Relaxed structures from a DFT study of the aqueous cleavage of the Si-O bond of Si(OH)F2-OSiH3 (a cluster model of SiO2) by acid hydrolysis with H3O⁺; 3 further explicit waters

They can include metastable forms and fragments. Learned potentials proposed many of the starting structures.

The reactants' complex (2 F, 13 H, 6 O and 2 Si atoms, charge +1, singlet), relaxed in B3LYP-D4 in a continuum of water:
23
pbc="F F F"
O 1.52 -0.569 0.622
Si 1.86 0.12 -0.792
F 1.27 -0.777 -1.976
F 3.439 0.045 -1.013
O 1.381 1.626 -0.948
Si 0.405 2.963 -0.96
O -1.665 0.31 -0.271
O -1.676 -2.15 -0.756
O 0.313 -3.076 0.472
O -0.341 0.56 2.122
H 0.869 -0.134 1.247
H -0.602 2.822 -2.033
H 1.276 4.13 -1.224
H -0.246 3.101 0.36
H -1.529 -2.283 -1.71
H -2.545 0.715 -0.306
H -1.335 0.451 0.648
H -0.859 -2.566 -0.242
H -1.691 -1.113 -0.568
H 0.856 -2.273 0.643
H 0.08 -3.43 1.346
H -0.622 0.065 2.908
H -0.158 1.463 2.43

The products' complex (2 F, 13 H, 6 O and 2 Si atoms, charge +1, singlet), relaxed in B3LYP-D4 in a continuum of water:
23
pbc="F F F"
O 1.17 -0.565 -1.087
Si 1.631 0.951 -1.32
F 2.519 1.125 -2.633
F 2.61 1.315 -0.115
O 0.444 -1.243 1.492
Si 1.114 -0.515 2.839
O -1.982 1.613 0.149
O -1.093 -1.611 -1.984
O 0.363 1.952 -1.374
O -1.913 -0.894 0.428
H 0.358 -0.956 -1.523
H 0.29 -0.964 3.981
H 2.522 -0.946 2.998
H 1.058 0.961 2.71
H -1.164 1.819 -0.355
H 0.881 -1.111 0.619
H -1.979 0.147 0.347
H -1.07 -2.558 -2.202
H -1.528 -1.177 -2.738
H 0.446 2.872 -1.677
H -1.892 2.084 0.994
H -1.721 -1.228 -0.501
H -1.063 -1.071 0.95

An intermediate (2 F, 13 H, 6 O and 2 Si atoms, charge +1, singlet), relaxed in B3LYP-D4 in a continuum of water:
23
pbc="F F F"
O -0.909 0.754 -0.958
Si -0.787 -1.127 -1.181
F -1.715 -0.911 -2.494
F -0.705 -2.784 -1.427
O -1.481 -1.223 0.294
Si -1.95 -2.388 1.369
O -0.449 1.689 1.446
O 2.435 1.105 -1.299
O 0.855 -0.915 -1.381
O 2.165 2.22 0.886
H -0.74 1.126 -0.034
H -2.449 -1.684 2.572
H -0.8 -3.248 1.733
H -3.032 -3.218 0.789
H -0.471 1.335 -1.603
H -0.629 1.013 2.122
H -0.996 2.453 1.692
H 2.2 1.735 -2.004
H 2.322 1.596 -0.342
H 1.357 -1.721 -1.582
H 1.783 0.319 -1.349
H 2.756 1.833 1.552
H 1.242 2.042 1.2

An intermediate (2 F, 13 H, 6 O and 2 Si atoms, charge +1, singlet), relaxed in B3LYP-D4 in a continuum of water:
23
pbc="F F F"
O 2.154 -1.394 -0.306
Si 1.453 0.089 -0.273
F 1.478 1.085 -1.549
F 2.717 0.86 0.477
O -0.002 -0.767 -1.07
Si -0.268 -2.456 -1.198
O -2.078 0.299 0.965
O -1.986 0.687 -1.794
O 0.391 0.566 0.963
O 1.036 1.958 2.956
H 1.307 2.857 2.704
H -1.65 -2.533 -1.717
H 0.686 -3.039 -2.157
H -0.17 -3.057 0.143
H -2.334 0.532 0.046
H -0.758 -0.171 -1.426
H 3.027 -1.484 0.104
H -2.576 0.276 -2.448
H -1.759 1.56 -2.155
H -0.669 0.433 0.981
H 0.708 1.147 1.772
H -2.502 0.958 1.539
H 1.794 1.593 3.442

An intermediate (2 F, 13 H, 6 O and 2 Si atoms, charge +1, singlet), relaxed in B3LYP-D4 in a continuum of water:
23
pbc="F F F"
O -0.438 -2.022 -1.995
Si -0.752 -1.936 -0.381
F -0.799 -3.59 -0.137
F -2.276 -1.737 0.145
O -0.711 -0.072 -0.662
Si -0.241 0.774 -2.068
O 2.258 0.119 0.884
O -1.429 1.407 1.326
O 1.169 2.274 1.418
O 0.435 -1.686 0.767
H -0.323 -2.907 -2.371
H -0.31 2.191 -1.652
H -1.195 0.506 -3.159
H 1.139 0.394 -2.418
H -1.024 0.495 0.127
H 1.802 1.067 1.117
H 2.691 0.186 0.014
H -2.147 2.028 1.115
H -1.735 0.905 2.1
H 1.435 2.604 2.291
H 0.202 2.077 1.48
H 1.526 -0.594 0.816
H 0.723 -2.482 1.242
